Relaxed point defects in RbBa7Sc4Nb4O24 (P-4m2)

Each is one defect in a periodic cell, named by the atoms that it adds and removes. Nearby atoms may have rearranged, and its site needn't be the most stable one. Unless it was free, the lattice is the bulk crystal's, which may come from another functional.

One O vacancy (Ba14Nb8O47Rb2Sc8), relaxed in r2SCAN:
79
Lattice="5.8261 5.8261 0 0 11.6522 0 0 23.3044 16.4949" pbc="T T T"
Rb 0 5.849 0.008
O 2.913 5.826 0.036
Ba 2.836 8.739 0.045
Rb 0 11.629 0.008
O 2.913 11.652 0.036
Ba 2.99 14.565 0.045
Nb 2.913 5.826 2.019
Sc 0 8.739 2.049
Nb 2.913 11.652 2.019
O 1.521 7.265 2.094
O 1.521 10.213 2.094
O 4.307 10.216 2.099
O 1.519 13.088 2.099
O 4.305 13.091 2.094
Sc 0 14.565 2.098
O 1.519 16.042 2.099
O 4.305 16.04 2.094
O 4.307 18.914 2.099
Ba 0 5.844 4.057
Ba 2.897 8.739 4.086
Ba 0 11.634 4.057
O 2.913 11.652 4.075
Ba 2.929 14.565 4.086
O 2.913 17.478 4.075
O 0 8.739 4.185
O 0 14.565 4.18
Sc 2.913 11.652 6.144
Nb 0 14.565 6.123
Sc 2.913 17.478 6.144
Nb 0 8.739 6.162
O 1.409 13.156 6.201
O 1.409 15.975 6.201
O 4.413 15.98 6.197
O 1.413 18.977 6.197
O 4.418 18.982 6.201
O 1.413 21.806 6.197
O 4.418 21.801 6.201
O 4.413 24.803 6.197
Ba 0 11.623 8.21
O 0 14.565 8.182
Ba 2.942 14.565 8.21
Ba 0 17.507 8.21
O 0 20.391 8.182
Ba 2.884 20.391 8.21
O 2.913 17.478 8.328
O 2.913 23.304 8.328
Sc 0 14.565 10.102
O 1.5 18.89 10.286
Sc 0 20.391 10.286
O 1.5 21.893 10.286
Nb 2.913 23.304 10.318
O 4.326 24.716 10.286
O 4.326 27.719 10.286
Nb 2.913 29.13 10.318
O 4.354 21.865 10.392
O 1.472 24.743 10.392
O 1.472 27.691 10.392
O 4.354 30.569 10.392
O 2.913 23.304 12.299
O 2.913 29.13 12.299
Ba 0 17.572 12.387
O 0 20.391 12.392
Ba 2.819 20.391 12.366
Ba 0 23.211 12.387
Ba 3.007 26.217 12.366
O 1.372 24.867 14.206
O 1.372 27.567 14.206
O 4.454 30.694 14.206
O 4.454 33.393 14.206
O 1.439 21.785 14.376
Sc 2.913 23.304 14.417
O 4.387 24.824 14.376
O 4.387 27.611 14.376
Sc 2.913 29.13 14.417
O 1.439 30.65 14.376
Nb 0 32.043 14.475
Nb 0 26.217 14.632
O 0 32.043 16.415
O 0 26.217 16.457
